Relaxed crystal structures

ZnCo2O4 (Fd-3m), relaxed in r2SCAN+U+rVV10:
{"group": "Fd-3m", "origin": 2, "cell": {"a": 8.047}, "sites": [["Zn", "8a", 0.125, 0.125, 0.125], ["Co", "16d", 0.5, 0.5, 0.5], ["O", "32e", 0.2637, 0.2637, 0.2637]]}

MgCo2O4 (Fd-3m), relaxed in r2SCAN+U+rVV10:
{"group": "Fd-3m", "origin": 2, "cell": {"a": 8.07}, "sites": [["Mg", "8a", 0.125, 0.125, 0.125], ["Co", "16d", 0.5, 0.5, 0.5], ["O", "32e", 0.2636, 0.2636, 0.2636]]}

BeCo2O4 (Fd-3m), relaxed in r2SCAN+U+rVV10:
{"group": "Fd-3m", "origin": 2, "cell": {"a": 7.659}, "sites": [["Be", "8a", 0.125, 0.125, 0.125], ["Co", "16d", 0.5, 0.5, 0.5], ["O", "32e", 0.2526, 0.2526, 0.2526]]}

CoBO3 (R-3c), relaxed in r2SCAN+U+rVV10:
{"group": "R-3c", "cell": {"a": 4.449, "c": 13.606}, "sites": [["Co", "6b", 0, 0, 0], ["B", "6a", 0, 0, 0.25], ["O", "18e", 0.3085, 0, 0.25]]}

CuCoO2 (R-3m), relaxed in r2SCAN+U+rVV10:
{"group": "R-3m", "cell": {"a": 2.825, "c": 16.871}, "sites": [["Cu", "3a", 0, 0, 0], ["Co", "3b", 0, 0, 0.5], ["O", "6c", 0, 0, 0.1086]]}

CoAlO3 (R-3), relaxed in r2SCAN+U+rVV10:
{"group": "R-3", "cell": {"a": 4.769, "c": 12.929}, "sites": [["Al", "6c", 0, 0, 0.3538], ["Co", "6c", 0, 0, 0.1555], ["O", "18f", 0.3042, -0.0007, 0.251]]}

CoAl(BO3)2 (R-3), relaxed in r2SCAN+U+rVV10:
{"group": "R-3", "cell": {"a": 4.457, "c": 13.662}, "sites": [["Co", "3a", 0, 0, 0], ["Al", "3b", 0, 0, 0.5], ["B", "6c", 0, 0, 0.2517], ["O", "18f", 0.3071, -0.0028, 0.25]]}

BeCo2O4 (Pnma), relaxed in r2SCAN+U+rVV10:
{"group": "Pnma", "cell": {"a": 9.421, "b": 5.447, "c": 4.397}, "sites": [["Co", "4a", 0, 0, 0], ["Co", "4c", 0.2662, 0.25, 1.0006], ["Be", "4c", 0.0927, 0.25, 0.4337], ["O", "4c", 0.0927, 0.25, 0.7877], ["O", "4c", 0.4368, 0.25, 0.2316], ["O", "8d", 0.1638, 0.017, 0.2572]]}

BeCo2O4 (P63mc), relaxed in r2SCAN+U+rVV10:
{"group": "P6_3mc", "cell": {"a": 5.44, "c": 8.79}, "sites": [["Co", "6c", 0.1683, 0.8317, 0.25], ["Co", "2b", "1/3", "2/3", 0.517], ["Be", "2b", "1/3", "2/3", 0.9391], ["Be", "2a", 0, 0, 0.5359], ["O", "2a", 0, 0, 0.3608], ["O", "2b", "1/3", "2/3", 0.1302], ["O", "6c", 0.4942, 0.5058, 0.38], ["O", "6c", 0.1545, 0.8455, 0.6233]]}
